Relaxed structures from a DFT study of Se on Sn's site in free-standing monolayer 1T-SnSe2

They can include metastable forms and reference structures, such as a clean host or a free molecule. Learned potentials proposed many of the starting structures, and made any amorphous part.

A slab (Se73Sn35, charge +2), relaxed in r2SCAN+rVV10:
108
Lattice="22.8928 0 0 -11.4464 19.8258 0 0 0 19" pbc="T T F"
Se 7.61 10.853 7.704
Se 9.533 14.285 7.713
Se 9.539 7.661 7.838
Se 11.462 10.977 7.802
Se 13.41 14.319 7.799
Se 11.534 17.698 7.786
Se 5.651 1.084 7.938
Se 9.497 1.089 7.889
Se 13.31 1.114 7.861
Se 17.175 1.116 7.91
Se 7.601 4.375 7.888
Se 11.43 4.398 7.87
Se 15.271 4.405 7.905
Se 5.681 7.654 7.895
Se 13.366 7.692 7.879
Se 17.198 7.684 7.94
Se -3.783 10.988 7.944
Se 3.822 11.029 7.942
Se 15.295 10.992 7.882
Se -5.681 14.308 7.903
Se -1.873 14.3 7.944
Se -3.805 17.605 7.925
Se 0.005 17.602 7.913
Se 3.82 17.61 7.915
Se -7.572 17.651 7.912
Se 7.592 17.661 7.9
Se 1.776 1.033 8.013
Se 20.971 1.041 8.044
Se 3.762 4.339 7.966
Se 0.012 4.362 8.042
Se 19.101 4.375 7.984
Se -1.888 7.676 7.991
Se 1.898 7.683 7.992
Se 0.023 10.999 7.972
Se 1.95 14.318 7.965
Se 5.79 14.432 7.993
Sn 7.65 12.981 9.145
Sn 9.651 16.497 9.161
Sn 11.504 13.189 9.326
Sn 15.176 0.051 9.441
Sn 7.631 6.582 9.447
Sn 11.448 6.597 9.448
Sn 9.569 9.859 9.372
Sn 13.38 9.892 9.437
Sn -7.601 13.195 9.443
Sn -9.493 16.512 9.394
Sn 18.974 -0.001 9.547
Se 0.136 0.068 9.469
Sn 5.728 3.29 9.508
Sn 9.53 3.296 9.463
Sn 13.329 3.326 9.457
Sn 17.144 3.307 9.52
Sn 3.81 6.594 9.539
Sn 15.264 6.601 9.491
Sn -5.706 9.894 9.506
Sn 5.701 9.859 9.452
Sn -3.79 13.194 9.512
Sn 0.018 13.207 9.544
Sn -5.687 16.483 9.503
Sn -1.891 16.506 9.51
Sn 1.904 16.534 9.519
Sn -3.805 19.801 9.5
Sn -0.031 19.821 9.465
Sn 20.963 3.271 9.591
Sn 1.914 3.352 9.639
Sn -0.012 6.604 9.598
Sn 19.078 6.592 9.559
Sn -1.898 9.9 9.553
Sn 1.911 9.909 9.553
Sn 3.832 13.228 9.551
Sn 5.688 16.654 9.573
Sn -7.557 19.765 9.594
Se 9.499 12.198 10.874
Se 11.416 15.417 10.868
Se 11.431 2.204 11.036
Se 9.53 5.511 11.031
Se 13.326 5.523 11.05
Se 7.655 8.832 10.986
Se 11.428 8.842 11.007
Se 13.328 12.118 10.987
Se 5.853 12.159 10.985
Se -7.653 15.405 11.029
Se 0.016 2.087 11.129
Se 19.061 2.148 11.147
Se 3.812 2.167 11.117
Se 7.628 2.188 11.064
Se 15.205 2.23 11.053
Se 5.736 5.5 11.074
Se 17.154 5.486 11.107
Se -3.814 8.797 11.12
Se 0.012 8.811 11.15
Se 3.85 8.819 11.105
Se 15.25 8.807 11.062
Se -5.73 12.108 11.067
Se -1.893 12.108 11.117
Se 1.947 12.117 11.129
Se -3.799 15.398 11.092
Se 0.028 15.419 11.106
Se 3.875 15.44 11.125
Se -9.522 18.679 11.056
Se -5.681 18.683 11.124
Se -1.907 18.719 11.075
Se 1.871 18.751 11.055
Se 5.544 18.854 11.103
Se -1.904 5.462 11.168
Se 1.922 5.517 11.189
Se 7.851 16.116 11.286
Se 9.052 18.204 11.296

A slab (Se73Sn35, charge +2), relaxed in r2SCAN+rVV10:
108
Lattice="22.8928 0 0 -11.4464 19.8258 0 0 0 19" pbc="T T F"
Se 1.698 0.385 7.651
Se 11.966 18.172 7.652
Se 5.679 1.084 7.898
Se 7.607 4.406 7.928
Se 9.527 7.717 7.944
Se 11.434 11.034 7.928
Se 13.347 14.367 7.897
Se -7.408 17.493 7.875
Se 9.535 1.093 7.953
Se 13.364 1.097 8.005
Se 11.444 4.405 7.955
Se 15.269 4.402 8.005
Se 5.694 7.706 7.983
Se 13.354 7.712 7.955
Se 17.179 7.704 8.006
Se -3.784 10.98 8.013
Se 3.807 11.019 8.042
Se 7.619 11.041 7.982
Se 15.268 11.022 7.953
Se -5.656 14.275 7.977
Se -1.876 14.3 8.025
Se 9.514 14.441 8.05
Se -3.744 17.587 7.977
Se 0.045 17.613 8.012
Se 17.187 1.094 8.066
Se 3.696 4.365 8.052
Se 19.093 4.394 8.068
Se -1.887 7.663 8.06
Se 1.885 7.678 8.087
Se 0.014 10.995 8.052
Se 1.932 14.316 8.051
Se 5.74 14.354 8.086
Se 3.867 17.629 8.059
Se 20.968 1.112 8.151
Se 0.043 4.303 8.162
Se 7.743 17.639 8.16
Sn -9.399 16.56 9.423
Sn -7.597 19.688 9.421
Sn 5.716 3.286 9.485
Sn 9.527 3.304 9.516
Sn 7.632 6.604 9.526
Sn 11.437 6.614 9.524
Sn 9.543 9.914 9.525
Sn 13.349 9.922 9.516
Sn -7.605 13.213 9.517
Sn 11.459 13.232 9.483
Sn -3.8 19.806 9.517
Sn 11.444 0.002 9.572
Sn 15.24 0.017 9.625
Sn 13.333 3.314 9.566
Sn 17.134 3.325 9.627
Sn 3.839 6.64 9.613
Sn 15.243 6.622 9.566
Sn 19.053 6.619 9.627
Sn -5.726 9.914 9.572
Sn -1.908 9.911 9.624
Sn 1.909 9.921 9.643
Sn 5.724 9.912 9.581
Sn -3.788 13.187 9.593
Sn 0.009 13.212 9.622
Sn 3.809 13.212 9.642
Sn 7.615 13.181 9.612
Sn -5.625 16.465 9.57
Sn -1.867 16.513 9.592
Sn 1.909 16.523 9.623
Sn 19.037 0.044 9.701
Sn 20.928 3.317 9.704
Sn -0.025 6.645 9.691
Sn 5.679 16.525 9.69
Se 22.802 0.051 9.75
Sn 1.892 3.504 9.868
Sn 9.358 16.434 9.864
Se 3.749 2.074 11.023
Se 11.524 15.543 11.022
Se 7.588 2.191 11.08
Se 11.413 2.212 11.129
Se 5.716 5.464 11.118
Se 9.52 5.502 11.1
Se 13.327 5.523 11.131
Se 7.641 8.806 11.119
Se 11.441 8.83 11.1
Se 15.237 8.836 11.129
Se -5.735 12.117 11.144
Se 9.573 12.144 11.117
Se 13.343 12.159 11.079
Se -7.639 15.421 11.092
Se -9.475 18.687 11.081
Se -5.73 18.731 11.091
Se -1.914 18.734 11.143
Se 15.231 2.22 11.187
Se 17.139 5.526 11.187
Se -3.826 8.812 11.187
Se -0.008 8.832 11.238
Se 3.836 8.814 11.197
Se -1.905 12.111 11.198
Se 1.91 12.115 11.22
Se 5.732 12.098 11.196
Se -3.788 15.405 11.177
Se 0.006 15.42 11.198
Se 3.794 15.417 11.237
Se 1.903 18.733 11.186
Se -0.021 2.109 11.274
Se 19.028 2.231 11.27
Se -1.906 5.502 11.254
Se 1.909 5.603 11.349
Se 7.549 15.372 11.347
Se 5.73 18.725 11.252
Se 9.612 18.79 11.273

A slab (Se73Sn35, charge +2), relaxed in r2SCAN+rVV10:
108
Lattice="22.8928 0 0 -11.4464 19.8258 0 0 0 19" pbc="T T F"
Se 17.057 1.174 7.583
Se 9.482 1.118 7.737
Se 13.286 1.116 7.679
Se 11.41 4.433 7.736
Se 15.24 4.439 7.716
Se 13.404 14.286 7.726
Se -0.029 17.615 7.726
Se 3.798 17.589 7.715
Se 11.584 17.7 7.742
Se 21.016 1.049 7.843
Se 5.656 1.115 7.808
Se 7.599 4.429 7.791
Se 19.097 4.393 7.781
Se -1.882 7.673 7.849
Se 9.519 7.731 7.8
Se 13.345 7.72 7.768
Se 17.19 7.689 7.793
Se -3.793 10.98 7.806
Se 0.017 10.982 7.846
Se 7.623 11.02 7.835
Se 11.438 11.011 7.783
Se 15.284 10.986 7.778
Se -5.701 14.305 7.775
Se -1.903 14.292 7.78
Se 1.907 14.282 7.796
Se 9.495 14.34 7.826
Se -3.824 17.623 7.774
Se 7.638 17.583 7.813
Se -7.578 17.669 7.809
Se 1.787 1.044 7.925
Se 0.04 4.373 7.896
Se 3.783 4.383 7.86
Se 1.908 7.693 7.896
Se 5.703 7.722 7.855
Se 3.824 11.014 7.886
Se 5.734 14.314 7.881
Sn 18.863 0.09 9.078
Sn 9.777 16.546 9.135
Sn 15.158 0.01 9.241
Sn 11.406 0.005 9.293
Sn 9.529 3.319 9.333
Sn 13.321 3.325 9.282
Sn 17.122 3.329 9.286
Sn 15.255 6.607 9.344
Sn -7.593 13.184 9.342
Sn -9.444 16.473 9.307
Sn -1.91 16.506 9.339
Sn 1.85 16.519 9.316
Sn 5.742 3.322 9.397
Sn 20.959 3.269 9.377
Sn 7.633 6.622 9.397
Sn 11.441 6.616 9.35
Sn 19.074 6.59 9.394
Sn -5.708 9.888 9.376
Sn -1.906 9.898 9.418
Sn 9.553 9.908 9.398
Sn 13.381 9.889 9.361
Sn -3.797 13.192 9.366
Sn -0.009 13.207 9.39
Sn 3.781 13.229 9.442
Sn 7.631 13.158 9.408
Sn 11.529 13.169 9.35
Sn -5.67 16.483 9.372
Sn 5.615 16.551 9.381
Sn -3.799 19.821 9.355
Se 0.218 0.114 9.465
Sn 1.94 3.395 9.518
Sn -0.014 6.61 9.472
Sn 3.825 6.637 9.46
Sn 1.9 9.914 9.465
Sn 5.718 9.92 9.453
Sn -7.522 19.791 9.475
Se 15.231 2.203 10.833
Se 5.666 18.854 10.815
Se 19.055 2.077 10.867
Se 7.637 2.196 10.936
Se 11.44 2.204 10.877
Se 9.541 5.507 10.939
Se 13.344 5.495 10.905
Se 17.16 5.451 10.93
Se 15.274 8.778 10.946
Se -5.711 12.104 10.945
Se 13.395 12.082 10.94
Se -7.593 15.423 10.933
Se -3.79 15.404 10.946
Se -0.022 15.435 10.932
Se 11.574 15.369 10.852
Se -1.903 18.725 10.911
Se 1.868 18.744 10.867
Se 0.028 2.135 11.01
Se 3.823 2.185 11
Se -1.918 5.428 11
Se 5.73 5.505 10.994
Se -3.816 8.779 10.979
Se -0.016 8.803 11.036
Se 3.826 8.833 11.049
Se 7.643 8.831 10.992
Se 11.459 8.816 10.95
Se -1.91 12.11 10.975
Se 1.892 12.128 11.017
Se 5.735 12.191 11.042
Se 9.575 12.158 10.96
Se 3.711 15.467 10.961
Se -9.51 18.718 10.971
Se -5.663 18.696 10.996
Se 1.914 5.534 11.082
Se 7.298 15.508 11.256
Se 8.762 17.327 11.417

A slab (Se73Sn35), relaxed in r2SCAN+rVV10:
108
Lattice="22.8928 0 0 -11.4464 19.8258 0 0 0 19" pbc="T T F"
Se 1.876 1.081 7.938
Se 5.704 1.093 7.924
Se 9.532 1.093 7.92
Se 13.358 1.093 7.917
Se 17.19 1.093 7.918
Se 21.017 1.082 7.935
Se 0.001 4.406 7.934
Se 3.798 4.39 7.923
Se 7.624 4.401 7.907
Se 11.446 4.401 7.901
Se 15.267 4.402 7.903
Se 19.095 4.391 7.918
Se -1.901 7.712 7.934
Se 1.901 7.711 7.935
Se 5.713 7.708 7.917
Se 9.535 7.712 7.902
Se 13.358 7.712 7.901
Se 17.179 7.71 7.916
Se -3.81 11.019 7.937
Se 0 11.016 7.945
Se 3.81 11.017 7.935
Se 7.627 11.023 7.917
Se 11.447 11.022 7.906
Se 15.266 11.025 7.919
Se -5.719 14.325 7.941
Se -1.908 14.319 7.947
Se 1.907 14.318 7.945
Se 5.719 14.324 7.935
Se 9.544 14.341 7.921
Se 13.351 14.34 7.923
Se -7.629 17.622 7.941
Se -3.818 17.616 7.941
Se -0.001 17.617 7.938
Se 3.817 17.616 7.935
Se 7.631 17.622 7.935
Se 11.448 17.663 7.94
Sn 3.797 0 9.51
Sn 7.623 0 9.506
Sn 11.447 0 9.5
Sn 15.27 0 9.498
Sn 19.098 0 9.505
Sn -1.895 3.286 9.506
Sn 1.894 3.287 9.509
Sn 5.718 3.302 9.49
Sn 9.537 3.303 9.482
Sn 13.356 3.303 9.479
Sn 17.175 3.302 9.484
Sn -3.811 6.601 9.498
Sn 0 6.603 9.515
Sn 3.81 6.601 9.501
Sn 7.629 6.607 9.481
Sn 11.446 6.608 9.473
Sn 15.264 6.607 9.479
Sn -5.723 9.913 9.499
Sn -1.908 9.91 9.518
Sn 1.908 9.91 9.517
Sn 5.723 9.913 9.498
Sn 9.539 9.915 9.481
Sn 13.354 9.915 9.481
Sn -7.633 13.224 9.505
Sn -3.817 13.218 9.521
Sn 0 13.217 9.525
Sn 3.817 13.218 9.517
Sn 7.635 13.225 9.5
Sn 11.446 13.222 9.489
Sn -9.546 16.536 9.511
Sn -5.726 16.525 9.523
Sn -1.909 16.523 9.521
Sn 1.909 16.523 9.518
Sn 5.726 16.524 9.515
Sn 9.544 16.539 9.509
Se -11.444 19.821 9.501
Se 0 2.175 11.077
Se 3.816 2.204 11.075
Se 7.63 2.21 11.068
Se 11.448 2.21 11.062
Se 15.264 2.21 11.063
Se 19.075 2.204 11.071
Se -1.907 5.491 11.083
Se 1.906 5.492 11.086
Se 5.728 5.504 11.066
Se 9.54 5.508 11.054
Se 13.353 5.508 11.052
Se 17.165 5.503 11.062
Se -3.82 8.803 11.081
Se 0 8.806 11.093
Se 3.821 8.805 11.081
Se 7.636 8.809 11.062
Se 11.446 8.81 11.053
Se 15.257 8.808 11.062
Se -5.731 12.114 11.085
Se -1.91 12.113 11.098
Se 1.912 12.114 11.096
Se 5.732 12.115 11.081
Se 9.544 12.113 11.065
Se 13.348 12.113 11.066
Se -7.645 15.429 11.092
Se -3.819 15.422 11.099
Se 0.001 15.423 11.098
Se 3.82 15.423 11.094
Se 7.643 15.428 11.086
Se 11.445 15.419 11.074
Se -9.567 18.74 11.077
Se -5.739 18.731 11.092
Se -1.91 18.732 11.085
Se 1.914 18.733 11.081
Se 5.739 18.731 11.083
Se 9.565 18.739 11.076

A slab (Se73Sn35), relaxed in r2SCAN+rVV10:
108
Lattice="22.8928 0 0 -11.4464 19.8258 0 0 0 19" pbc="T T F"
Se 17.02 1.171 7.613
Se 2.176 1.267 7.574
Se 5.796 1.12 7.721
Se 13.302 1.116 7.733
Se -5.688 14.294 7.73
Se 13.381 14.279 7.702
Se -7.584 17.606 7.668
Se -3.782 17.622 7.72
Se -0.014 17.626 7.746
Se 3.789 17.594 7.743
Se 11.554 17.727 7.733
Se 9.553 1.128 7.751
Se -0.028 4.378 7.772
Se 7.641 4.448 7.783
Se 11.43 4.437 7.775
Se 15.238 4.438 7.758
Se 19.08 4.375 7.778
Se 3.843 4.484 7.772
Se -1.893 7.684 7.812
Se 1.911 7.718 7.826
Se 9.533 7.745 7.823
Se 13.35 7.724 7.794
Se 17.185 7.687 7.798
Se 5.74 7.767 7.837
Se -3.793 10.981 7.791
Se 0.012 10.992 7.823
Se 11.432 11.02 7.806
Se 15.282 10.985 7.773
Se -1.893 14.292 7.765
Se 1.903 14.287 7.8
Se 7.627 17.569 7.83
Se 21.006 0.997 7.856
Se 3.826 11.021 7.874
Se 7.633 11.048 7.865
Se 5.723 14.301 7.898
Se 9.472 14.342 7.872
Sn 18.89 0.114 9.057
Sn 9.806 16.581 9.14
Sn 3.801 0.06 9.212
Sn -9.454 16.537 9.231
Sn 7.621 0.019 9.316
Sn 11.406 0.015 9.331
Sn 15.176 0.014 9.287
Sn 1.946 3.229 9.269
Sn 21.004 3.216 9.333
Sn 5.729 3.316 9.331
Sn 13.33 3.326 9.331
Sn 17.144 3.328 9.319
Sn -7.6 13.217 9.305
Sn -3.808 13.205 9.34
Sn -5.694 16.532 9.278
Sn -1.928 16.515 9.322
Sn 1.843 16.518 9.333
Sn 9.527 3.318 9.354
Sn 0.009 6.556 9.379
Sn 3.822 6.594 9.396
Sn 7.627 6.623 9.397
Sn 11.444 6.623 9.378
Sn 15.265 6.611 9.366
Sn 19.095 6.568 9.374
Sn -5.703 9.894 9.366
Sn -1.902 9.882 9.391
Sn 1.895 9.888 9.422
Sn 5.718 9.91 9.445
Sn 9.552 9.922 9.422
Sn 13.382 9.908 9.369
Sn -0.019 13.202 9.378
Sn 3.774 13.22 9.44
Sn 11.529 13.203 9.36
Sn 5.619 16.547 9.381
Sn 7.631 13.175 9.459
Se 11.442 19.778 9.771
Se 11.618 15.407 10.842
Se -5.758 18.722 10.844
Se 5.705 18.844 10.822
Se 19.059 2.094 10.865
Se 3.869 2.209 10.888
Se 7.641 2.219 10.918
Se 11.447 2.215 10.917
Se 15.243 2.211 10.877
Se -1.902 5.413 10.94
Se 1.89 5.435 10.927
Se 13.355 5.511 10.936
Se 17.168 5.472 10.941
Se 15.28 8.797 10.949
Se -5.72 12.115 10.917
Se -1.922 12.103 10.949
Se 13.406 12.101 10.932
Se -7.591 15.448 10.856
Se -3.822 15.422 10.894
Se -0.043 15.431 10.924
Se -1.935 18.729 10.898
Se 1.869 18.737 10.898
Se -9.485 18.762 10.899
Se 0.062 2.126 10.966
Se 5.748 5.505 10.962
Se 9.548 5.52 10.951
Se -3.813 8.774 10.956
Se -0.013 8.768 10.976
Se 3.811 8.798 11.003
Se 7.647 8.838 11
Se 11.47 8.829 10.967
Se 1.879 12.107 10.994
Se 5.71 12.161 11.048
Se 9.592 12.163 10.988
Se 3.696 15.458 10.964
Se 7.244 15.446 11.274
Se 8.74 17.236 11.426

A slab (Se73Sn35, charge +1, net moment 1 μB), relaxed in r2SCAN+rVV10:
108
Lattice="22.8928 0 0 -11.4464 19.8258 0 0 0 19" pbc="T T F"
Se 17.034 1.174 7.608
Se 13.289 1.115 7.724
Se 15.239 4.436 7.746
Se 13.403 14.287 7.714
Se 3.787 17.596 7.735
Se 11.583 17.723 7.739
Se 5.731 1.118 7.772
Se 9.516 1.116 7.762
Se 2.019 1.16 7.77
Se 0.006 4.361 7.82
Se 3.822 4.418 7.794
Se 7.625 4.428 7.779
Se 11.424 4.429 7.758
Se 19.086 4.383 7.781
Se -1.893 7.678 7.814
Se 1.908 7.701 7.823
Se 5.722 7.737 7.806
Se 9.534 7.734 7.785
Se 13.353 7.72 7.775
Se 17.186 7.69 7.794
Se -3.796 10.986 7.798
Se 0.009 10.994 7.816
Se 3.823 11.023 7.846
Se 7.63 11.034 7.812
Se 11.444 11.018 7.773
Se 15.288 10.99 7.776
Se -5.693 14.305 7.768
Se -1.903 14.3 7.784
Se 1.9 14.293 7.794
Se 9.489 14.341 7.82
Se -7.576 17.641 7.757
Se -3.805 17.624 7.77
Se -0.026 17.623 7.757
Se 7.627 17.58 7.806
Se 21.013 1.018 7.863
Se 5.727 14.313 7.869
Sn 18.881 0.102 9.069
Sn 9.792 16.568 9.106
Sn 11.406 0.009 9.336
Sn 15.167 0.014 9.275
Sn 9.531 3.319 9.349
Sn 13.327 3.326 9.319
Sn 17.135 3.328 9.312
Sn -7.597 13.202 9.331
Sn 11.531 13.187 9.336
Sn -9.454 16.508 9.276
Sn -5.685 16.51 9.347
Sn 1.847 16.519 9.335
Sn 3.857 0.023 9.36
Sn 7.632 0.008 9.353
Sn 20.982 3.239 9.353
Sn 1.95 3.301 9.386
Sn 5.74 3.32 9.368
Sn -0.001 6.578 9.396
Sn 3.823 6.612 9.386
Sn 7.633 6.624 9.367
Sn 11.444 6.621 9.354
Sn 15.262 6.61 9.357
Sn 19.085 6.578 9.378
Sn -5.705 9.892 9.371
Sn -1.902 9.889 9.39
Sn 1.898 9.899 9.408
Sn 5.718 9.913 9.406
Sn 9.554 9.916 9.377
Sn 13.383 9.899 9.355
Sn -3.803 13.199 9.364
Sn -0.013 13.205 9.38
Sn 3.778 13.224 9.422
Sn 7.633 13.167 9.398
Sn -1.919 16.512 9.353
Sn 5.62 16.55 9.372
Se 0.099 0.029 9.664
Se 11.581 15.383 10.836
Se 5.688 18.846 10.819
Se 19.057 2.088 10.871
Se 7.643 2.214 10.935
Se 11.443 2.215 10.911
Se 15.239 2.209 10.868
Se 9.541 5.524 10.934
Se 13.346 5.511 10.923
Se 17.167 5.466 10.938
Se 11.458 8.827 10.94
Se 15.275 8.79 10.946
Se -5.716 12.107 10.937
Se 13.394 12.09 10.929
Se 9.579 12.159 10.943
Se -7.601 15.435 10.908
Se -3.808 15.411 10.939
Se -0.028 15.426 10.939
Se -5.715 18.717 10.935
Se -1.921 18.728 10.928
Se 1.872 18.738 10.899
Se 0.05 2.134 10.998
Se 3.864 2.216 10.959
Se -1.902 5.425 10.957
Se 1.91 5.49 10.972
Se 5.738 5.522 10.952
Se -3.808 8.776 10.961
Se -0.005 8.781 10.977
Se 3.822 8.815 10.984
Se 7.643 8.839 10.958
Se -1.91 12.1 10.959
Se 1.892 12.108 10.985
Se 5.728 12.172 11.012
Se 3.713 15.454 10.957
Se -9.508 18.748 10.956
Se 7.287 15.484 11.244
Se 8.758 17.299 11.392

A slab (Se73Sn35, charge +1, net moment 1 μB), relaxed in r2SCAN+rVV10:
108
Lattice="22.8928 0 0 -11.4464 19.8258 0 0 0 19" pbc="T T F"
Se 1.873 1.081 7.949
Se 5.697 1.08 7.919
Se 9.529 1.078 7.906
Se 13.363 1.079 7.906
Se 17.194 1.081 7.918
Se 21.019 1.082 7.948
Se 3.784 4.394 7.918
Se 7.614 4.396 7.872
Se 11.446 4.396 7.857
Se 15.278 4.397 7.874
Se 19.107 4.395 7.919
Se 5.698 7.713 7.904
Se 9.53 7.715 7.856
Se 13.362 7.715 7.858
Se 17.193 7.714 7.907
Se 7.615 11.034 7.904
Se 11.446 11.034 7.873
Se 15.277 11.035 7.907
Se 9.533 14.351 7.918
Se 13.36 14.351 7.92
Se 11.446 17.662 7.95
Se -0.001 4.417 7.953
Se -1.892 7.72 7.96
Se 1.89 7.72 7.959
Se -3.8 11.025 7.963
Se -0.001 11.02 7.986
Se 3.798 11.025 7.96
Se -5.707 14.328 7.963
Se -1.904 14.316 7.988
Se 1.902 14.316 7.986
Se 5.705 14.329 7.959
Se -7.622 17.617 7.956
Se -3.816 17.603 7.962
Se -0.001 17.604 7.962
Se 3.814 17.604 7.96
Se 7.621 17.617 7.953
Sn 9.537 3.307 9.441
Sn 13.355 3.307 9.442
Sn 7.632 6.607 9.44
Sn 11.446 6.609 9.424
Sn 15.26 6.606 9.442
Sn 9.541 9.913 9.441
Sn 13.351 9.913 9.442
Se -0.001 0 9.522
Sn 3.79 0 9.523
Sn 7.62 0.001 9.509
Sn 11.446 0.001 9.498
Sn 15.272 0.001 9.508
Sn 19.101 0 9.52
Sn -1.896 3.283 9.521
Sn 1.894 3.283 9.521
Sn 5.717 3.301 9.466
Sn 17.175 3.301 9.466
Sn -3.811 6.599 9.508
Sn 3.81 6.599 9.505
Sn -5.724 9.913 9.499
Sn 5.723 9.913 9.495
Sn -7.637 13.226 9.51
Sn 7.636 13.227 9.506
Sn 11.446 13.224 9.467
Sn -9.551 16.543 9.523
Sn 9.55 16.543 9.521
Sn -0.001 6.602 9.558
Sn -1.906 9.913 9.559
Sn 1.905 9.913 9.558
Sn -3.814 13.219 9.562
Sn -0.001 13.217 9.573
Sn 3.813 13.219 9.559
Sn -5.73 16.525 9.562
Sn -1.909 16.52 9.561
Sn 1.908 16.519 9.559
Sn 5.728 16.525 9.558
Se 11.446 2.222 11.04
Se 9.544 5.511 11.012
Se 13.347 5.511 11.014
Se 7.646 8.803 11.038
Se 11.445 8.804 11.013
Se 15.245 8.802 11.041
Se -0.001 2.17 11.095
Se 3.83 2.212 11.081
Se 7.639 2.225 11.053
Se 15.253 2.224 11.054
Se 19.062 2.212 11.08
Se -1.917 5.485 11.107
Se 1.917 5.485 11.106
Se 5.744 5.505 11.052
Se 17.147 5.504 11.054
Se -3.833 8.798 11.101
Se 0 8.802 11.135
Se 3.832 8.798 11.098
Se -5.744 12.107 11.102
Se -1.914 12.112 11.144
Se 1.914 12.112 11.142
Se 5.743 12.107 11.098
Se 9.551 12.098 11.053
Se 13.339 12.098 11.054
Se -7.656 15.424 11.11
Se -3.824 15.425 11.138
Se 0 15.428 11.143
Se 3.824 15.425 11.135
Se 7.654 15.423 11.107
Se 11.445 15.403 11.082
Se -9.569 18.742 11.096
Se -5.739 18.744 11.109
Se -1.911 18.746 11.101
Se 1.91 18.746 11.1
Se 5.738 18.744 11.107
Se 9.566 18.741 11.095

A slab (Se73Sn35, charge +2), relaxed in HSE06:
108
Lattice="22.9362 0 0 -11.4681 19.8634 0 0 0 19" pbc="T T F"
Se 1.724 0.359 7.639
Se 12.019 18.2 7.643
Se 5.697 1.093 7.905
Se 13.37 14.385 7.904
Se -7.405 17.518 7.866
Se 9.555 1.096 7.981
Se 13.386 1.097 8.037
Se 7.623 4.423 7.953
Se 11.464 4.414 7.98
Se 15.295 4.412 8.03
Se 5.705 7.732 8.019
Se 9.541 7.733 7.974
Se 13.378 7.728 7.98
Se 17.211 7.722 8.037
Se 15.297 11.04 7.98
Se 7.623 11.056 8.018
Se 11.45 11.05 7.952
Se -5.663 14.295 8
Se -3.743 17.621 8
Se 17.211 1.096 8.09
Se 3.709 4.403 8.075
Se 19.126 4.41 8.092
Se -1.889 7.68 8.103
Se 1.884 7.697 8.134
Se -3.79 10.999 8.052
Se 0.012 11.018 8.103
Se 3.808 11.043 8.092
Se -1.879 14.327 8.067
Se 1.932 14.344 8.102
Se 5.744 14.383 8.133
Se 9.508 14.449 8.072
Se 0.047 17.646 8.052
Se 3.873 17.659 8.102
Se 21.013 1.111 8.18
Se 0.049 4.306 8.196
Se 7.765 17.668 8.193
Sn -9.421 16.606 9.381
Sn -7.623 19.721 9.381
Sn 5.724 3.294 9.484
Sn 9.542 3.312 9.527
Sn 7.645 6.618 9.543
Sn 11.457 6.628 9.535
Sn 9.559 9.934 9.542
Sn 13.371 9.944 9.526
Sn -7.625 13.245 9.519
Sn 11.477 13.259 9.481
Sn -3.815 19.845 9.52
Sn 11.461 0.004 9.591
Sn 15.267 0.019 9.643
Sn 13.354 3.321 9.577
Sn 17.162 3.334 9.635
Sn 15.269 6.638 9.577
Sn 19.085 6.633 9.644
Sn 3.852 6.661 9.633
Sn 5.733 9.932 9.61
Sn 17.195 9.936 9.591
Sn -3.802 13.214 9.614
Sn 7.625 13.196 9.631
Sn -5.642 16.5 9.569
Sn -1.877 16.549 9.614
Sn 19.074 0.053 9.7
Sn 20.96 3.318 9.703
Sn -0.027 6.662 9.723
Sn -1.916 9.933 9.655
Sn 1.907 9.944 9.681
Sn 0.003 13.241 9.659
Sn 3.81 13.239 9.68
Sn 1.908 16.556 9.655
Sn 5.684 16.555 9.722
Se 22.849 0.05 9.792
Sn 1.906 3.529 9.873
Sn 9.364 16.447 9.869
Se 3.742 2.073 10.989
Se 11.543 15.587 10.987
Se 7.594 2.197 11.07
Se 11.431 2.221 11.128
Se 5.725 5.472 11.117
Se 9.538 5.513 11.098
Se 13.351 5.534 11.127
Se 7.656 8.822 11.126
Se 11.463 8.848 11.098
Se 15.26 8.853 11.128
Se -5.756 12.144 11.144
Se 9.592 12.17 11.116
Se 13.362 12.189 11.068
Se -7.674 15.464 11.065
Se -9.505 18.73 11.061
Se -5.761 18.777 11.065
Se -1.926 18.777 11.144
Se 15.259 2.227 11.185
Se 17.169 5.535 11.185
Se -3.839 8.824 11.196
Se 3.84 8.83 11.213
Se -1.919 12.138 11.214
Se 1.907 12.141 11.244
Se 5.741 12.123 11.212
Se -3.811 15.443 11.177
Se -0.003 15.456 11.214
Se 1.908 18.775 11.196
Se -0.023 2.074 11.267
Se 19.062 2.236 11.262
Se -1.908 5.496 11.254
Se -0.015 8.85 11.258
Se 3.796 15.451 11.257
Se 5.756 18.768 11.252
Se 9.664 18.845 11.262
Se 1.906 5.612 11.361
Se 7.561 15.408 11.36
